Relaxed surfaces of TiFe14Al (Cmmm)

Miller indices refer to the conventional cell with roughly a = 5.8 Å, b = 8.1 Å, c = 8.1 Å. A slab's termination, or an adsorbate's site, needn't be the most stable one. Unless it was free, the lattice is the bulk crystal's, which may come from another functional.

A (111) slab (3 Al, 42 Fe and 3 Ti atoms, net moment 96.8 μB), relaxed in RPBE with the first 24 atoms held:
48
Lattice="5.0224 0 0 1.6185 9.4551 0 0 0 25.0303" pbc="T T F"
Ti 1.673 2.399 5.988
Fe 4.93 7.09 6.147
Fe 4.026 9.381 6.144
Fe 4.923 0.029 6.205
Fe 4.198 2.458 6.157
Fe 3.31 4.775 6.17
Fe 5.806 4.775 6.197
Fe 2.427 7.123 6.183
Fe 0.829 1.228 8.119
Al 3.33 1.204 8.176
Fe 4.964 3.545 8.188
Fe 2.452 3.584 8.169
Fe 1.616 5.918 8.193
Fe 4.13 5.922 8.198
Fe 5.773 8.235 8.159
Fe 3.285 8.303 8.187
Ti 0 0 10.24
Fe 2.511 0 10.24
Fe 1.68 2.363 10.224
Fe 0.809 4.728 10.24
Fe 3.32 4.728 10.24
Fe 2.468 7.044 10.21
Fe 4.173 2.411 10.271
Fe 4.961 7.092 10.256
Fe 0.842 1.218 12.313
Fe 3.337 1.151 12.295
Fe 2.509 3.533 12.281
Fe 5.023 3.535 12.284
Fe 1.683 5.911 12.283
Fe 4.179 5.852 12.268
Al 3.31 8.255 12.302
Fe 5.821 8.252 12.294
Fe 1.71 2.349 14.334
Fe 4.22 2.345 14.344
Fe 0.868 4.676 14.333
Fe 3.352 4.706 14.343
Fe 1.661 9.431 14.325
Fe 2.54 0.018 14.387
Fe 2.489 7.042 14.38
Ti 5.011 7.061 14.371
Fe 0.866 1.158 16.343
Fe 2.602 3.509 16.326
Fe 3.387 1.174 16.359
Fe 5.099 3.554 16.36
Fe 4.141 5.831 16.374
Fe 3.286 8.225 16.38
Fe 5.817 8.322 16.396
Al 1.633 5.877 16.564

A (111) slab with O added as an adsorbate (6 Al, 84 Fe, 1 O and 6 Ti atoms, net moment 193.7 μB), relaxed in RPBE with the first 48 atoms held:
97
Lattice="-10.0449 0 0 3.4039 -9.4551 0 0 0 25.0303" pbc="T T F"
Al -5.001 -3.577 5.966
Al 0.022 -3.577 5.966
Fe -8.372 -1.231 6.149
Fe -3.35 -1.231 6.149
Fe -5.842 -1.134 6.132
Fe -0.82 -1.134 6.132
Fe -5.772 -8.299 6.179
Fe -3.251 -8.283 6.165
Fe -0.749 -8.299 6.179
Fe 1.771 -8.283 6.165
Fe -6.56 -5.901 6.163
Fe -4.034 -5.947 6.196
Fe -1.537 -5.901 6.163
Fe 0.989 -5.947 6.196
Fe -7.515 -3.622 6.154
Fe -2.492 -3.622 6.154
Fe -4.096 -9.437 8.14
Fe 0.926 -9.437 8.14
Fe -7.44 -7.11 8.177
Fe -4.928 -7.106 8.186
Fe -2.417 -7.11 8.177
Fe 0.095 -7.106 8.186
Fe -5.771 -4.779 8.191
Fe -0.748 -4.779 8.191
Fe -8.309 -4.749 8.18
Fe -3.287 -4.749 8.18
Fe -9.17 -2.411 8.153
Ti -6.648 -2.393 8.162
Fe -4.148 -2.411 8.153
Ti -1.626 -2.393 8.162
Fe -9.997 -0.023 8.201
Fe -4.975 -0.023 8.201
Fe -3.298 -8.301 10.228
Fe 1.724 -8.301 10.228
Fe -5.792 -8.237 10.21
Fe -0.769 -8.237 10.21
Fe -6.641 -5.923 10.235
Fe -4.13 -5.923 10.235
Fe -1.619 -5.923 10.235
Fe 0.893 -5.923 10.235
Fe -4.961 -3.545 10.243
Fe 0.061 -3.545 10.243
Al -8.343 -1.195 10.235
Fe -5.832 -1.195 10.235
Al -3.32 -1.195 10.235
Fe -0.809 -1.195 10.235
Fe -7.49 -3.609 10.261
Fe -2.468 -3.609 10.261
Ti -6.626 -9.447 12.295
Fe -4.108 -9.44 12.288
Ti -1.602 -9.442 12.298
Fe 0.91 -9.45 12.287
Fe -4.953 -7.088 12.316
Fe 0.069 -7.093 12.311
Fe -7.48 -7.046 12.255
Fe -2.457 -7.046 12.262
Fe -5.83 -4.733 12.271
Fe -3.321 -4.736 12.296
Fe -0.81 -4.737 12.275
Fe 1.7 -4.738 12.286
Fe -6.701 -2.361 12.256
Fe -4.177 -2.415 12.298
Fe -1.68 -2.37 12.264
Fe 0.846 -2.415 12.296
Al 1.732 -8.257 14.348
Fe -6.687 -5.921 14.337
Fe -1.661 -5.926 14.349
Fe -7.53 -3.535 14.308
Fe -5.019 -3.542 14.316
Fe -2.513 -3.548 14.343
Fe 0.001 -3.541 14.313
Fe -8.371 -1.159 14.323
Fe -3.348 -1.169 14.327
Fe -5.793 -8.234 14.409
Al -3.286 -8.233 14.378
Fe -0.769 -8.231 14.424
Fe -4.178 -5.866 14.362
Fe 0.846 -5.877 14.351
Fe -5.882 -1.221 14.355
Fe -0.859 -1.226 14.364
Fe 3.317 -9.412 16.322
Fe -8.345 -4.678 16.345
Fe -0.799 -4.68 16.298
Fe -5.896 -4.65 16.295
Fe -4.201 -2.358 16.334
Fe 0.818 -2.335 16.332
Fe -5.088 -0.004 16.318
Fe -7.466 -7.003 16.376
Fe -3.311 -4.695 16.434
Fe -6.728 -2.366 16.358
Fe -1.708 -2.383 16.362
Fe -7.633 -0.094 16.351
Fe -2.595 -0.102 16.367
Fe -2.329 -7.059 16.457
Ti 0.128 -7.094 16.534
Ti -4.973 -7.047 16.623
O -3.583 -6.207 17.609

A (111) slab with O added as an adsorbate (6 Al, 84 Fe, 1 O and 6 Ti atoms, net moment 193.9 μB), relaxed in RPBE with the first 48 atoms held:
97
Lattice="-10.0449 0 0 3.4039 -9.4551 0 0 0 25.0303" pbc="T T F"
Al -5.001 -3.577 5.966
Al 0.022 -3.577 5.966
Fe -8.372 -1.231 6.149
Fe -3.35 -1.231 6.149
Fe -5.842 -1.134 6.132
Fe -0.82 -1.134 6.132
Fe -5.772 -8.299 6.179
Fe -3.251 -8.283 6.165
Fe -0.749 -8.299 6.179
Fe 1.771 -8.283 6.165
Fe -6.56 -5.901 6.163
Fe -4.034 -5.947 6.196
Fe -1.537 -5.901 6.163
Fe 0.989 -5.947 6.196
Fe -7.515 -3.622 6.154
Fe -2.492 -3.622 6.154
Fe -4.096 -9.437 8.14
Fe 0.926 -9.437 8.14
Fe -7.44 -7.11 8.177
Fe -4.928 -7.106 8.186
Fe -2.417 -7.11 8.177
Fe 0.095 -7.106 8.186
Fe -5.771 -4.779 8.191
Fe -0.748 -4.779 8.191
Fe -8.309 -4.749 8.18
Fe -3.287 -4.749 8.18
Fe -9.17 -2.411 8.153
Ti -6.648 -2.393 8.162
Fe -4.148 -2.411 8.153
Ti -1.626 -2.393 8.162
Fe -9.997 -0.023 8.201
Fe -4.975 -0.023 8.201
Fe -3.298 -8.301 10.228
Fe 1.724 -8.301 10.228
Fe -5.792 -8.237 10.21
Fe -0.769 -8.237 10.21
Fe -6.641 -5.923 10.235
Fe -4.13 -5.923 10.235
Fe -1.619 -5.923 10.235
Fe 0.893 -5.923 10.235
Fe -4.961 -3.545 10.243
Fe 0.061 -3.545 10.243
Al -8.343 -1.195 10.235
Fe -5.832 -1.195 10.235
Al -3.32 -1.195 10.235
Fe -0.809 -1.195 10.235
Fe -7.49 -3.609 10.261
Fe -2.468 -3.609 10.261
Ti -6.624 -9.452 12.298
Ti -1.602 -9.451 12.299
Fe -4.111 -9.447 12.281
Fe -7.481 -7.057 12.26
Fe -4.953 -7.092 12.308
Fe -2.456 -7.05 12.253
Fe 0.072 -7.098 12.315
Fe -5.826 -4.732 12.268
Fe -3.316 -4.739 12.284
Fe -0.8 -4.738 12.27
Fe 1.708 -4.742 12.29
Fe -6.689 -2.361 12.268
Fe -4.165 -2.413 12.303
Fe -1.668 -2.368 12.258
Fe 0.856 -2.419 12.303
Fe -2.491 0.001 12.293
Al -3.294 -8.258 14.345
Fe -6.68 -5.914 14.326
Fe -4.175 -5.874 14.345
Fe -1.652 -5.922 14.33
Fe 0.018 -3.556 14.322
Fe -7.518 -3.54 14.327
Fe -5.011 -3.542 14.312
Fe -2.492 -3.546 14.309
Fe -8.35 -1.158 14.333
Fe -3.326 -1.165 14.345
Al 1.719 -8.285 14.383
Fe -5.795 -8.232 14.401
Fe -0.775 -8.246 14.402
Fe 0.856 -5.891 14.358
Fe -5.859 -1.211 14.397
Fe -0.844 -1.238 14.372
Fe -7.434 -6.988 16.341
Fe -2.481 -6.962 16.338
Fe -5.841 -4.682 16.319
Fe -3.313 -4.686 16.341
Fe -0.812 -4.703 16.335
Fe -4.185 -2.377 16.317
Fe -9.197 -2.35 16.333
Fe -0.045 0 16.316
Fe -1.669 -9.433 16.421
Fe 1.693 -4.703 16.354
Fe -6.707 -2.369 16.37
Fe -1.654 -2.429 16.356
Fe -7.591 -0.076 16.373
Ti -4.958 -7.06 16.526
Fe -2.517 -0.165 16.483
Ti 0.061 -7.108 16.621
O -0.321 -8.681 17.614

A (111) slab (6 Al, 84 Fe and 6 Ti atoms, net moment 193.1 μB), relaxed in RPBE with the first 48 atoms held:
96
Lattice="-10.0449 0 0 3.4039 -9.4551 0 0 0 25.0303" pbc="T T F"
Al -5.001 -3.577 5.966
Al 0.022 -3.577 5.966
Fe -8.372 -1.231 6.149
Fe -3.35 -1.231 6.149
Fe -5.842 -1.134 6.132
Fe -0.82 -1.134 6.132
Fe -5.772 -8.299 6.179
Fe -3.251 -8.283 6.165
Fe -0.749 -8.299 6.179
Fe 1.771 -8.283 6.165
Fe -6.56 -5.901 6.163
Fe -4.034 -5.947 6.196
Fe -1.537 -5.901 6.163
Fe 0.989 -5.947 6.196
Fe -7.515 -3.622 6.154
Fe -2.492 -3.622 6.154
Fe -4.096 -9.437 8.14
Fe 0.926 -9.437 8.14
Fe -7.44 -7.11 8.177
Fe -4.928 -7.106 8.186
Fe -2.417 -7.11 8.177
Fe 0.095 -7.106 8.186
Fe -5.771 -4.779 8.191
Fe -0.748 -4.779 8.191
Fe -8.309 -4.749 8.18
Fe -3.287 -4.749 8.18
Fe -9.17 -2.411 8.153
Ti -6.648 -2.393 8.162
Fe -4.148 -2.411 8.153
Ti -1.626 -2.393 8.162
Fe -9.997 -0.023 8.201
Fe -4.975 -0.023 8.201
Fe -3.298 -8.301 10.228
Fe 1.724 -8.301 10.228
Fe -5.792 -8.237 10.21
Fe -0.769 -8.237 10.21
Fe -6.641 -5.923 10.235
Fe -4.13 -5.923 10.235
Fe -1.619 -5.923 10.235
Fe 0.893 -5.923 10.235
Fe -4.961 -3.545 10.243
Fe 0.061 -3.545 10.243
Al -8.343 -1.195 10.235
Fe -5.832 -1.195 10.235
Al -3.32 -1.195 10.235
Fe -0.809 -1.195 10.235
Fe -7.49 -3.609 10.261
Fe -2.468 -3.609 10.261
Ti -6.628 -9.443 12.296
Fe -4.115 -9.444 12.285
Ti -1.606 -9.443 12.296
Fe 0.907 -9.445 12.285
Fe -4.956 -7.087 12.314
Fe 0.066 -7.088 12.315
Fe -7.483 -7.045 12.257
Fe -2.461 -7.044 12.257
Fe -5.832 -4.731 12.273
Fe -3.324 -4.735 12.29
Fe -0.809 -4.731 12.273
Fe 1.698 -4.735 12.29
Fe -6.703 -2.362 12.259
Fe -4.179 -2.413 12.301
Fe -1.68 -2.362 12.259
Fe 0.844 -2.413 12.301
Fe -6.697 -5.907 14.338
Fe -1.673 -5.907 14.338
Fe -7.532 -3.531 14.321
Fe -5.024 -3.536 14.323
Fe -2.51 -3.531 14.321
Fe -0.002 -3.536 14.323
Fe -8.377 -1.152 14.332
Fe -3.354 -1.151 14.332
Fe -5.808 -8.223 14.415
Al -3.306 -8.247 14.355
Fe -0.786 -8.223 14.414
Al 1.715 -8.249 14.355
Fe -4.187 -5.868 14.363
Fe 0.836 -5.868 14.362
Fe -5.889 -1.219 14.363
Fe -0.866 -1.219 14.362
Fe -1.718 -9.426 16.321
Fe 3.303 -9.426 16.321
Fe -5.852 -4.675 16.324
Fe -0.83 -4.674 16.325
Fe -4.212 -2.331 16.335
Fe 0.811 -2.332 16.335
Fe -7.464 -6.992 16.37
Fe -2.439 -6.992 16.372
Fe -8.347 -4.675 16.354
Fe -3.326 -4.673 16.355
Fe -6.732 -2.364 16.371
Fe -1.711 -2.362 16.371
Fe -7.637 -0.075 16.379
Fe -2.616 -0.074 16.38
Ti -4.969 -7.054 16.542
Ti 0.055 -7.054 16.54
